Relaxed structures: P63/mmc Zr2InN(0001) on Fm-3m HoN(100)

6 cells of Zr2InN(0001) on 5 of HoN(100), with [11-20] along [011]; the film is strained by +4.3% and +0.3% in the plane and −1.8% along its normal. The learned potential PET-MAD placed the film on the substrate, for up to three pairs of terminations. DFT then relaxed up to 6 Å on each side of the interface, with the rest of the substrate held and the rest of the film rigid, and the same atoms of each slab alone.

The interface (50 Ho, 12 In, 62 N and 24 Zr atoms), relaxed in r2SCAN+rVV10:
148
Lattice="3.4255 0 0 0 17.1272 0 0 0 50.4" pbc="T T F"
Ho 1.713 1.711 6.866
N 3.421 3.423 6.908
Ho 1.713 5.136 6.866
N 3.421 6.848 6.908
Ho 1.713 8.562 6.866
N 3.421 10.274 6.908
Ho 1.713 11.987 6.866
N 3.421 13.699 6.908
Ho 1.713 15.413 6.866
N 3.421 17.125 6.908
N 1.709 1.713 9.243
N 1.709 5.138 9.243
N 1.709 8.564 9.243
N 1.709 11.989 9.243
N 1.709 15.414 9.243
Ho 0.002 0 9.261
Ho 0.002 3.425 9.261
Ho 0.002 6.851 9.261
Ho 0.002 10.276 9.261
Ho 0.002 13.701 9.261
N 0 0 11.73
Ho 1.713 1.713 11.73
N 0 3.425 11.73
Ho 1.713 5.138 11.73
N 0 6.851 11.73
Ho 1.713 8.564 11.73
N 0 10.276 11.73
Ho 1.713 11.989 11.73
N 0 13.702 11.73
Ho 1.713 15.415 11.73
Ho 0 0 14.152
N 1.713 1.713 14.152
Ho 0 3.425 14.152
N 1.713 5.138 14.152
Ho 0 6.851 14.152
N 1.713 8.564 14.152
Ho 0 10.276 14.152
N 1.713 11.989 14.152
Ho 0 13.702 14.152
N 1.713 15.415 14.152
N 0 0 16.574
Ho 1.713 1.713 16.574
N 0 3.425 16.574
Ho 1.713 5.138 16.574
N 0 6.851 16.574
Ho 1.713 8.564 16.574
N 0 10.276 16.574
Ho 1.713 11.989 16.574
N 0 13.702 16.574
Ho 1.713 15.415 16.574
Ho 0 0 18.996
N 1.713 1.713 18.996
Ho 0 3.425 18.996
N 1.713 5.138 18.996
Ho 0 6.851 18.996
N 1.713 8.564 18.996
Ho 0 10.276 18.996
N 1.713 11.989 18.996
Ho 0 13.702 18.996
N 1.713 15.415 18.996
N 0 0 21.418
Ho 1.713 1.713 21.418
N 0 3.425 21.418
Ho 1.713 5.138 21.418
N 0 6.851 21.418
Ho 1.713 8.564 21.418
N 0 10.276 21.418
Ho 1.713 11.989 21.418
N 0 13.702 21.418
Ho 1.713 15.415 21.418
Ho 0 0 23.841
N 1.713 1.713 23.841
Ho 0 3.425 23.841
N 1.713 5.138 23.841
Ho 0 6.851 23.841
N 1.713 8.564 23.841
Ho 0 10.276 23.841
N 1.713 11.989 23.841
Ho 0 13.702 23.841
N 1.713 15.415 23.841
Ho 1.713 5.135 26.124
Ho 1.713 8.573 26.218
Ho 1.713 11.984 26.168
Ho 1.713 1.714 26.279
N 0 3.49 26.324
N 0 6.83 26.331
N 0 10.275 26.266
N 0 13.681 26.255
Ho 1.713 15.417 26.25
N 0 17.122 26.333
Ho 0.001 13.662 28.541
Ho 3.425 7.012 28.626
Ho 0 10.292 28.562
N 1.713 1.835 28.653
Ho 0.001 3.384 28.699
N 1.714 8.557 28.677
N 1.714 15.296 28.734
Ho 3.425 17.098 28.665
N 1.713 11.947 28.866
N 1.718 5.091 29.749
Zr 1.716 14.946 31.043
Zr 1.716 8.789 31.11
Zr 0.006 11.898 31.221
Zr 0.005 5.858 31.3
Zr 1.718 3.224 31.376
Zr 0.007 0.53 31.594
N 1.718 12.798 32.407
N 1.717 7.014 32.468
N 0.005 9.87 32.457
N 0.005 15.658 32.597
N 1.719 1.394 32.718
N 0.005 4.164 32.685
Zr 1.718 10.828 33.632
Zr 0.005 13.712 33.631
Zr 0.005 8.001 33.682
Zr 1.718 5.181 33.796
Zr 1.719 16.552 33.818
Zr 0.006 2.326 33.883
In 0.005 0.368 36.189
In 1.718 3.223 36.189
In 0.005 6.077 36.189
In 1.718 8.932 36.189
In 0.005 11.786 36.189
In 1.718 14.641 36.189
Zr 0.006 2.3 38.623
Zr 1.719 5.154 38.623
Zr 0.006 8.008 38.623
Zr 1.719 10.863 38.623
Zr 0.006 13.718 38.623
Zr 1.719 16.572 38.623
N 1.72 1.347 39.852
N 0.007 4.201 39.852
N 1.72 7.056 39.852
N 0.007 9.91 39.852
N 1.72 12.765 39.852
N 0.007 15.619 39.852
Zr 0.006 0.392 41.046
Zr 1.718 3.247 41.046
Zr 0.006 6.101 41.046
Zr 1.718 8.956 41.046
Zr 0.006 11.81 41.046
Zr 1.718 14.665 41.046
In 0.014 2.314 43.508
In 1.727 5.169 43.508
In 0.014 8.023 43.508
In 1.727 10.877 43.508
In 0.014 13.732 43.508
In 1.727 16.587 43.508

The strained slab of P63/mmc Zr2InN(0001) alone (12 In, 12 N and 24 Zr atoms), relaxed in r2SCAN+rVV10:
48
Lattice="3.4255 0 0 0 17.1272 0 0 0 25.6" pbc="T T F"
Zr 0.007 0.417 6.737
Zr 1.72 3.272 6.737
Zr 0.007 6.126 6.737
Zr 1.72 8.981 6.737
Zr 0.007 11.835 6.737
Zr 1.72 14.69 6.737
N 1.719 1.379 7.951
N 0.006 4.234 7.951
N 1.719 7.088 7.951
N 0.006 9.943 7.951
N 1.719 12.797 7.951
N 0.006 15.652 7.951
Zr 0.006 2.325 9.136
Zr 1.718 5.179 9.136
Zr 0.006 8.034 9.136
Zr 1.718 10.888 9.136
Zr 0.006 13.743 9.136
Zr 1.718 16.597 9.136
In 0.005 0.4 11.578
In 1.718 3.255 11.578
In 0.005 6.109 11.578
In 1.718 8.964 11.578
In 0.005 11.818 11.578
In 1.718 14.673 11.578
Zr 0.006 2.332 14.012
Zr 1.719 5.186 14.012
Zr 0.006 8.041 14.012
Zr 1.719 10.895 14.012
Zr 0.006 13.75 14.012
Zr 1.719 16.604 14.012
N 1.719 1.379 15.241
N 0.006 4.233 15.241
N 1.719 7.088 15.241
N 0.006 9.942 15.241
N 1.719 12.797 15.241
N 0.006 15.651 15.241
Zr 0.005 0.425 16.435
Zr 1.718 3.279 16.435
Zr 0.005 6.134 16.435
Zr 1.718 8.988 16.435
Zr 0.005 11.843 16.435
Zr 1.718 14.697 16.435
In 0.013 2.346 18.897
In 1.726 5.201 18.897
In 0.013 8.055 18.897
In 1.726 10.91 18.897
In 0.013 13.764 18.897
In 1.726 16.619 18.897

The interface (50 Ho, 12 In, 62 N and 24 Zr atoms), relaxed in r2SCAN+rVV10:
148
Lattice="3.4255 0 0 0 17.1272 0 0 0 50.4" pbc="T T F"
Ho 1.713 1.711 6.817
Ho 1.713 5.136 6.817
Ho 1.713 8.562 6.817
Ho 1.713 11.987 6.817
Ho 1.713 15.413 6.817
N 3.421 3.423 6.859
N 3.421 6.848 6.859
N 3.421 10.274 6.859
N 3.421 13.699 6.859
N 3.421 17.125 6.859
Ho 0.002 0 9.212
N 1.709 1.713 9.194
Ho 0.002 3.425 9.212
N 1.709 5.138 9.194
Ho 0.002 6.851 9.212
N 1.709 8.564 9.194
Ho 0.002 10.276 9.212
N 1.709 11.989 9.194
Ho 0.002 13.701 9.212
N 1.709 15.414 9.194
N 0 0 11.681
Ho 1.713 1.713 11.681
N 0 3.425 11.681
Ho 1.713 5.138 11.681
N 0 6.851 11.681
Ho 1.713 8.564 11.681
N 0 10.276 11.681
Ho 1.713 11.989 11.681
N 0 13.702 11.681
Ho 1.713 15.415 11.681
Ho 0 0 14.103
N 1.713 1.713 14.103
Ho 0 3.425 14.103
N 1.713 5.138 14.103
Ho 0 6.851 14.103
N 1.713 8.564 14.103
Ho 0 10.276 14.103
N 1.713 11.989 14.103
Ho 0 13.702 14.103
N 1.713 15.415 14.103
N 0 0 16.525
Ho 1.713 1.713 16.525
N 0 3.425 16.525
Ho 1.713 5.138 16.525
N 0 6.851 16.525
Ho 1.713 8.564 16.525
N 0 10.276 16.525
Ho 1.713 11.989 16.525
N 0 13.702 16.525
Ho 1.713 15.415 16.525
Ho 0 0 18.947
N 1.713 1.713 18.947
Ho 0 3.425 18.947
N 1.713 5.138 18.947
Ho 0 6.851 18.947
N 1.713 8.564 18.947
Ho 0 10.276 18.947
N 1.713 11.989 18.947
Ho 0 13.702 18.947
N 1.713 15.415 18.947
N 0 0 21.369
Ho 1.713 1.713 21.369
N 0 3.425 21.369
Ho 1.713 5.138 21.369
N 0 6.851 21.369
Ho 1.713 8.564 21.369
N 0 10.276 21.369
Ho 1.713 11.989 21.369
N 0 13.702 21.369
Ho 1.713 15.415 21.369
Ho 0 0 23.792
N 1.713 1.713 23.792
Ho 0 3.425 23.792
N 1.713 5.138 23.792
Ho 0 6.851 23.792
N 1.713 8.564 23.792
Ho 0 10.276 23.792
N 1.713 11.989 23.792
Ho 0 13.702 23.792
N 1.713 15.415 23.792
Ho 1.715 1.755 26.184
N 0.003 3.436 26.191
Ho 1.716 5.129 26.183
N 0.003 6.904 26.219
Ho 1.716 8.551 26.22
Ho 1.716 11.99 26.227
Ho 1.715 15.438 26.205
N 0.003 17.096 26.217
N 0.003 10.285 26.318
N 0.004 13.683 26.268
N 1.717 5.195 28.436
N 1.716 1.725 28.46
Ho 3.422 0.091 28.559
Ho 0.011 3.464 28.613
Ho 0.004 6.798 28.584
Ho 0.008 13.73 28.592
N 1.722 15.38 28.617
N 1.72 8.598 28.723
Ho 0.005 10.267 28.658
N 1.721 12 28.677
In 1.724 12.038 31.048
In 1.732 15.136 31.029
In 1.73 8.647 31.15
In 1.757 3.049 31.464
In 0.046 5.657 31.477
In 0.036 0.376 31.59
Zr 0.042 13.548 33.554
Zr 0.041 7.816 33.688
Zr 1.758 10.674 33.678
Zr 0.045 2.154 33.864
Zr 1.757 4.976 33.874
Zr 1.754 16.404 33.852
N 0.045 9.755 34.937
N 1.756 12.595 34.949
N 1.758 1.167 35.028
N 1.755 6.911 34.992
N 0.042 15.385 34.986
N 0.044 4.049 35.058
Zr 0.044 0.226 36.191
Zr 1.756 3.08 36.191
Zr 0.044 5.935 36.191
Zr 1.756 8.789 36.191
Zr 0.044 11.644 36.191
Zr 1.756 14.498 36.191
In 0.042 2.155 38.622
In 1.754 5.01 38.622
In 0.042 7.865 38.622
In 1.754 10.719 38.622
In 0.042 13.574 38.622
In 1.754 16.428 38.622
Zr 0.044 0.212 41.067
Zr 1.757 3.067 41.067
Zr 0.044 5.921 41.067
Zr 1.757 8.776 41.067
Zr 0.044 11.63 41.067
Zr 1.757 14.485 41.067
N 1.757 1.168 42.23
N 0.044 4.023 42.23
N 1.757 6.877 42.23
N 0.044 9.732 42.23
N 1.757 12.586 42.23
N 0.044 15.441 42.23
Zr 0.043 2.138 43.496
Zr 1.756 4.993 43.496
Zr 0.043 7.847 43.496
Zr 1.756 10.702 43.496
Zr 0.043 13.556 43.496
Zr 1.756 16.411 43.496

The strained slab of P63/mmc Zr2InN(0001) alone (12 In, 12 N and 24 Zr atoms), relaxed in r2SCAN+rVV10:
48
Lattice="3.4255 0 0 0 17.1272 0 0 0 25.6" pbc="T T F"
In 0.077 0.258 6.722
In 1.79 3.113 6.722
In 0.077 5.967 6.722
In 1.79 8.822 6.722
In 0.077 11.676 6.722
In 1.79 14.531 6.722
Zr 0.077 2.188 9.18
Zr 1.79 5.042 9.18
Zr 0.077 7.897 9.18
Zr 1.79 10.752 9.18
Zr 0.077 13.606 9.18
Zr 1.79 16.46 9.18
N 1.79 1.239 10.401
N 0.078 4.093 10.401
N 1.79 6.948 10.401
N 0.078 9.802 10.401
N 1.79 12.657 10.401
N 0.078 15.511 10.401
Zr 0.078 0.291 11.59
Zr 1.791 3.145 11.59
Zr 0.078 6 11.59
Zr 1.791 8.854 11.59
Zr 0.078 11.709 11.59
Zr 1.791 14.563 11.59
In 0.076 2.22 14.022
In 1.789 5.075 14.022
In 0.076 7.93 14.022
In 1.789 10.784 14.022
In 0.076 13.639 14.022
In 1.789 16.493 14.022
Zr 0.079 0.278 16.467
Zr 1.792 3.132 16.467
Zr 0.079 5.987 16.467
Zr 1.792 8.841 16.467
Zr 0.079 11.696 16.467
Zr 1.792 14.55 16.467
N 1.792 1.233 17.629
N 0.079 4.088 17.629
N 1.792 6.942 17.629
N 0.079 9.797 17.629
N 1.792 12.652 17.629
N 0.079 15.506 17.629
Zr 0.078 2.203 18.896
Zr 1.791 5.058 18.896
Zr 0.078 7.912 18.896
Zr 1.791 10.767 18.896
Zr 0.078 13.622 18.896
Zr 1.791 16.476 18.896
